Relaxed surfaces of BaPt2As2 (P4/nmm)

Miller indices refer to the conventional cell with roughly a = 4.6 Å, c = 10.1 Å. A slab's termination, or an adsorbate's site, needn't be the most stable one. Unless it was free, the lattice is the bulk crystal's, which may come from another functional.

A (102) slab (16 As, 8 Ba and 16 Pt atoms), relaxed in r2SCAN with the first 12 atoms held:
40
Lattice="4.5789 0 0 0 13.5965 0 0 0 29.1525" pbc="T T F"
As 1.145 2.651 12.89
As 3.434 6.038 12.878
Ba 3.434 0.156 13.714
Pt 3.434 3.573 13.73
As 3.434 10.372 13.73
Pt 1.145 11.198 14.483
Pt 3.434 8.003 14.669
Pt 1.145 2.031 15.422
Ba 1.145 5.448 15.439
As 1.145 8.829 15.422
As 3.434 2.953 16.263
As 1.145 13.163 16.274
Pt 3.434 0.787 8.169
As 1.145 1.539 8.475
Ba 1.145 11.781 8.582
Pt 1.145 8.397 9.017
As 3.434 9.391 9.335
Pt 3.434 6.934 9.642
As 1.145 5.956 9.761
Ba 3.434 3.429 10.155
As 3.434 13.55 10.44
Pt 1.145 0.769 11.004
Pt 3.434 11.143 11.249
Ba 1.145 8.556 12.049
As 1.145 11.979 12.037
Pt 1.145 5.131 12.126
Pt 3.434 0.473 17.026
As 3.434 7.222 17.115
Ba 3.434 10.645 17.104
Pt 1.145 8.058 17.904
Pt 3.434 4.835 18.148
As 1.145 5.651 18.712
Ba 1.145 2.175 18.997
As 3.434 13.245 19.392
Pt 1.145 12.267 19.511
As 1.145 9.81 19.817
Pt 3.434 10.804 20.135
Ba 3.434 7.42 20.571
As 3.434 4.066 20.677
Pt 1.145 4.817 20.983

A (102) slab (16 As, 8 Ba and 16 Pt atoms), relaxed in r2SCAN with the first 12 atoms held:
40
Lattice="4.5789 0 0 0 13.5965 0 0 0 29.3266" pbc="T T F"
Pt 1.145 11.198 12.878
Pt 3.434 8.003 13.064
Pt 1.145 2.031 13.817
Ba 1.145 5.448 13.834
As 1.145 8.829 13.817
As 3.434 2.953 14.658
As 1.145 13.163 14.669
Pt 3.434 0.489 15.509
As 3.434 7.287 15.509
Ba 3.434 10.668 15.493
Pt 1.145 8.114 16.263
Pt 3.434 4.919 16.448
As 1.145 5.952 8.014
Ba 3.434 3.234 8.407
As 3.434 0.062 8.69
Pt 3.434 6.366 8.957
Pt 1.145 0.808 9.578
Pt 3.434 11.494 9.864
Ba 1.145 8.704 10.185
Pt 1.145 5.233 10.406
As 1.145 12.036 10.434
As 1.145 2.645 11.304
As 3.434 6.18 11.364
Pt 3.434 3.765 11.548
As 3.434 10.386 12.135
Ba 3.434 0.269 12.17
Ba 1.145 2.251 17.157
As 1.145 5.731 17.191
Pt 1.145 12.352 17.778
As 1.145 9.937 17.963
As 3.434 13.471 18.023
As 3.434 4.081 18.892
Pt 3.434 10.884 18.921
Ba 3.434 7.413 19.141
Pt 1.145 4.623 19.463
Pt 3.434 1.713 19.749
Pt 1.145 9.751 20.37
As 1.145 2.458 20.636
Ba 1.145 12.883 20.92
As 3.434 10.165 21.313

A (100) slab (12 As, 6 Ba and 12 Pt atoms), relaxed in r2SCAN with the first 10 atoms held:
30
Lattice="4.5789 0 0 0 10.0499 0 0 0 27.2473" pbc="T T F"
Pt 3.434 0 12.479
As 1.145 1.248 12.479
Pt 1.145 3.906 12.479
As 3.434 5.025 12.479
Ba 1.145 7.513 12.479
Pt 1.145 0 14.768
Ba 3.434 2.537 14.768
As 1.145 5.025 14.768
Pt 3.434 6.143 14.768
As 3.434 8.802 14.768
As 1.145 1.17 7.665
Ba 1.145 7.331 7.69
As 3.434 4.777 7.778
Pt 3.434 0.162 8.136
Pt 1.145 3.725 8.084
Pt 1.145 9.723 9.69
Pt 3.434 6.04 10.046
Ba 3.434 2.464 10.228
As 1.145 5.055 10.151
As 3.434 8.781 10.256
As 1.145 1.269 16.992
Ba 1.145 7.586 17.019
As 3.434 4.995 17.096
Pt 1.145 4.01 17.202
Pt 3.434 0.327 17.557
Pt 1.145 9.888 19.111
Pt 3.434 6.325 19.164
As 1.145 5.273 19.469
Ba 3.434 2.719 19.558
As 3.434 8.88 19.583

A (103) slab (16 As, 8 Ba and 16 Pt atoms), relaxed in r2SCAN with the first 20 atoms held:
40
Lattice="4.5789 0 0 0 17.0205 0 0 0 25.2628" pbc="T T F"
Pt 1.145 6.858 10.604
As 3.434 15.368 10.604
As 1.145 4.273 10.948
Pt 3.434 12.86 11.053
Ba 3.434 1.664 11.26
Ba 1.145 10.204 11.299
Pt 1.145 16.029 11.506
As 3.434 7.595 11.611
Pt 3.434 5.01 11.955
As 1.145 13.52 11.955
Pt 1.145 3.162 13.307
As 3.434 11.673 13.307
As 1.145 0.578 13.652
Pt 3.434 9.164 13.756
Ba 1.145 6.508 14.003
Ba 3.434 14.989 13.963
Pt 1.145 12.333 14.21
As 3.434 3.899 14.314
Pt 3.434 1.315 14.659
As 1.145 9.825 14.659
As 3.434 2.276 7.9
Pt 1.145 10.639 8.266
As 1.145 8.063 8.432
Ba 3.434 5.492 8.496
Ba 1.145 14.011 8.55
Pt 3.434 16.894 8.547
Pt 3.434 9.041 8.562
As 3.434 11.481 8.844
Pt 1.145 2.793 8.921
As 1.145 0.279 9.211
As 3.434 7.894 16.052
Pt 3.434 5.38 16.342
As 1.145 13.712 16.419
Pt 1.145 8.299 16.715
Ba 3.434 11.182 16.713
Pt 1.145 16.153 16.701
As 3.434 0.11 16.831
Ba 1.145 2.68 16.767
Pt 3.434 14.554 16.996
As 1.145 5.897 17.363

A (112) slab (16 As, 8 Ba and 16 Pt atoms), relaxed in r2SCAN with the first 20 atoms held:
40
Lattice="6.4756 0 0 0 11.9555 0 0 0 25.4752" pbc="T T F"
Pt 3.238 2.534 10.622
As 3.238 8.62 10.692
As 1.619 0.717 11.377
As 4.857 0.717 11.377
Ba 0 3.685 11.363
Pt 1.619 6.694 11.377
Pt 4.857 6.694 11.377
Ba 0 9.704 11.39
As 3.238 4.769 12.062
Pt 3.238 10.855 12.132
Pt 0 0.78 13.343
As 0 6.866 13.413
Ba 3.238 1.931 14.085
Pt 1.619 4.941 14.098
Pt 4.857 4.941 14.098
Ba 3.238 7.95 14.112
As 1.619 10.918 14.098
As 4.857 10.918 14.098
As 0 3.015 14.783
Pt 0 9.101 14.853
As 0 10.319 8.108
Pt 0 4.272 8.41
Ba 3.238 5.496 8.485
Ba 3.238 11.399 8.496
As 1.638 2.418 8.566
As 4.838 2.418 8.566
Pt 1.41 8.462 9.028
Pt 5.066 8.462 9.028
Pt 0 0.68 9.387
As 0 6.443 9.434
As 3.238 5.191 16.041
Pt 3.238 10.955 16.088
Pt 1.828 3.173 16.447
Pt 4.648 3.173 16.447
As 1.6 9.217 16.909
As 4.876 9.217 16.909
Ba 0 0.236 16.979
Ba 0 6.139 16.99
Pt 3.238 7.363 17.065
As 3.238 1.316 17.367

A (113) slab (20 As, 10 Ba and 20 Pt atoms), relaxed in r2SCAN with the first 18 atoms held:
50
Lattice="6.4756 0 0 3.2378 13.9767 0 0 0 27.1384" pbc="T T F"
As 4.857 13.09 11.689
As 8.094 13.09 11.689
Pt 6.476 11.16 12.076
Ba 6.476 2.027 12.254
As 3.238 6.998 12.556
Pt 1.619 4.976 12.853
Pt 4.857 4.976 12.853
As 3.238 2.954 13.15
Ba 6.476 7.925 13.452
Pt 3.238 12.769 13.63
As 4.857 10.839 14.017
As 8.094 10.839 14.017
Pt 3.238 8.91 14.404
Ba 6.476 13.753 14.582
As 6.476 4.748 14.884
Pt 1.619 2.726 15.181
Pt 4.857 2.726 15.181
As 6.476 0.704 15.478
As 3.238 11.421 8.133
Ba 6.476 12.48 8.545
Pt 4.62 9.465 8.632
Pt 8.331 9.465 8.632
As 3.238 7.427 8.838
As 1.543 1.333 9.167
As 4.933 1.333 9.167
Pt 6.476 3.253 9.53
Ba 3.238 4.214 9.725
Pt 3.238 13.414 9.738
As 6.476 9.421 10.18
Pt 5.077 7.241 10.425
Pt 7.874 7.241 10.426
As 6.476 5.229 10.911
Pt 3.238 0.938 11.051
Ba 3.238 10.184 11.299
Ba 3.238 5.749 15.732
Pt 6.476 10.541 16.004
As 4.89 8.597 16.365
As 8.061 8.597 16.366
Ba 3.238 11.55 16.964
Pt 1.829 0.553 17.138
Pt 4.647 0.553 17.137
As 3.238 2.62 17.108
Pt 6.475 6.74 17.051
As 6.476 12.532 17.8
Pt 3.238 8.047 18.149
Ba 6.475 3.333 18.271
Pt 3.237 4.534 18.534
As 1.612 6.342 19.006
As 4.863 6.342 19.006
Ba 6.475 9.278 19.208

A (111) slab (16 As, 8 Ba and 16 Pt atoms), relaxed in r2SCAN with the first 14 atoms held:
40
Lattice="6.4756 0 0 3.2378 10.5586 0 0 0 28.1272" pbc="T T F"
Pt 3.238 1.236 12.18
Pt 4.857 7.58 12.523
Pt 8.094 7.58 12.523
Pt 6.476 3.365 12.866
Ba 3.238 4.669 13.286
As 6.476 5.896 13.681
As 1.619 1.804 14.064
As 4.857 1.804 14.064
As 3.238 8.271 14.446
Ba 6.476 9.498 14.842
Pt 6.476 0.243 15.261
Pt 4.857 6.587 15.604
Pt 8.094 6.587 15.604
Pt 3.238 2.372 15.947
As 1.645 3.569 8.157
Ba 3.336 0.749 8.532
As 3.251 10.174 8.489
Pt 6.588 1.993 9.184
Pt 3.153 4.4 9.875
Pt 4.611 8.694 9.926
Pt 8.336 8.665 9.901
Ba 6.402 5.776 9.963
As 3.227 6.714 10.726
As 4.858 2.808 10.832
As 1.624 2.77 11.015
As 6.487 9.338 11.348
Ba 9.693 10.557 11.956
Ba 6.496 3.61 16.171
As 3.227 4.829 16.78
As 4.851 0.838 17.112
As 1.618 0.8 17.295
As 6.486 7.453 17.401
Pt 5.103 5.473 18.201
Pt 7.853 5.502 18.226
Ba 3.311 8.391 18.164
Pt 6.56 9.767 18.252
Pt 6.363 1.616 18.944
Ba 3.139 2.859 19.596
As 6.463 3.993 19.638
As 4.831 0.04 19.97

A (101) slab (12 As, 6 Ba and 12 Pt atoms), relaxed in r2SCAN with the first 10 atoms held:
30
Lattice="4.5789 0 0 0 11.0438 0 0 0 27.2517" pbc="T T F"
Pt 3.434 0.233 12.12
As 1.145 5.637 12.067
As 1.145 1.25 12.584
Pt 3.434 6.772 12.584
Ba 3.434 3.514 13.616
Ba 1.145 9.081 13.636
As 3.434 0.301 14.668
Pt 1.145 5.823 14.668
Pt 1.145 1.319 15.131
As 3.434 6.958 15.185
As 1.145 7.857 8.038
Pt 3.434 2.339 8.159
As 1.145 3.152 8.224
Pt 3.434 8.507 8.815
Ba 3.434 5.398 9.236
Ba 1.145 11.029 9.262
Pt 1.145 7.776 10.505
As 3.434 2.256 10.574
Pt 1.145 3.207 10.873
As 3.434 8.87 11.217
As 1.145 3.725 16.035
Pt 3.434 9.388 16.379
Pt 3.434 4.819 16.747
As 1.145 10.339 16.677
Ba 3.434 1.566 17.99
Ba 1.145 7.198 18.015
Pt 1.145 4.088 18.437
As 3.434 9.444 19.028
Pt 1.145 10.256 19.092
As 3.434 4.739 19.214

A (110) slab (16 As, 8 Ba and 16 Pt atoms), relaxed in r2SCAN with the first 14 atoms held:
40
Lattice="6.4756 0 0 0 10.0499 0 0 0 28.7511" pbc="T T F"
Pt 1.619 0 12.757
Pt 4.857 0 12.757
As 1.619 5.025 12.757
As 4.857 5.025 12.757
As 0 1.248 14.376
Ba 3.238 2.537 14.376
Pt 0 3.906 14.376
Pt 3.238 6.143 14.376
Ba 0 7.513 14.376
As 3.238 8.802 14.376
Pt 1.619 0 15.994
Pt 4.857 0 15.994
As 1.619 5.025 15.994
As 4.857 5.025 15.994
Ba 3.238 2.404 7.916
As 0 0.955 8.018
Pt 0 3.364 8.383
As 1.549 5.055 9.358
As 4.926 5.055 9.358
Pt 1.379 0.204 9.947
Pt 5.096 0.204 9.947
Ba 3.238 7.573 10.826
Pt 3.238 4.059 11.013
As 3.238 1.301 11.119
Pt 0 6.089 11.066
Ba 0 2.636 11.328
As 0 8.647 11.335
As 3.238 1.403 17.416
Ba 3.238 7.414 17.423
As 0 8.749 17.632
Pt 3.238 3.961 17.685
Pt 0 5.991 17.738
Ba 0 2.477 17.925
Pt 1.859 9.846 18.804
Pt 4.617 9.846 18.804
As 1.688 4.994 19.393
As 4.787 4.994 19.393
Pt 3.238 6.686 20.368
As 3.238 9.095 20.733
Ba 0 7.646 20.835

A (201) slab (20 As, 10 Ba and 20 Pt atoms), relaxed in r2SCAN with the first 18 atoms held:
50
Lattice="4.5789 0 0 0 20.6147 0 0 0 27.5156" pbc="T T F"
Pt 1.145 4.719 11.774
Ba 3.434 16.361 12.078
As 1.145 7.311 12.365
Pt 3.434 8.527 12.642
Pt 1.145 18.835 12.642
As 3.434 20.051 12.919
Ba 1.145 11.001 13.205
Pt 3.434 2.029 13.509
As 1.145 3.12 13.758
As 3.434 13.427 13.758
Pt 1.145 14.517 14.006
Ba 3.434 5.545 14.31
As 1.145 17.11 14.597
Pt 1.145 8.019 14.874
Pt 3.434 18.326 14.874
As 3.434 9.236 15.151
Ba 1.145 0.185 15.437
Pt 3.434 11.828 15.742
As 1.145 8.903 7.837
Pt 3.434 9.625 8.53
Ba 1.145 12.292 8.545
As 1.145 4.134 9.174
As 3.434 14.664 9.192
Pt 3.434 3.327 9.254
Ba 3.434 6.611 9.674
Pt 1.145 15.601 9.735
As 1.145 18.145 10.132
Pt 1.145 9.283 10.259
Ba 1.145 1.111 10.726
Pt 3.434 19.099 10.695
As 3.434 10.328 10.867
Pt 3.434 12.946 11.168
As 1.145 13.896 11.502
As 3.434 3.707 11.62
As 1.145 12.84 15.896
As 3.434 2.65 16.014
Pt 1.145 3.6 16.348
As 1.145 6.219 16.649
Ba 3.434 15.435 16.79
Pt 1.145 18.062 16.821
Pt 3.434 7.263 17.257
As 3.434 19.017 17.383
Pt 3.434 0.946 17.781
Ba 1.145 9.935 17.841
As 1.145 1.882 18.323
As 3.434 12.413 18.342
Pt 1.145 13.219 18.262
Ba 3.434 4.254 18.971
Pt 1.145 6.921 18.985
As 3.434 7.644 19.679
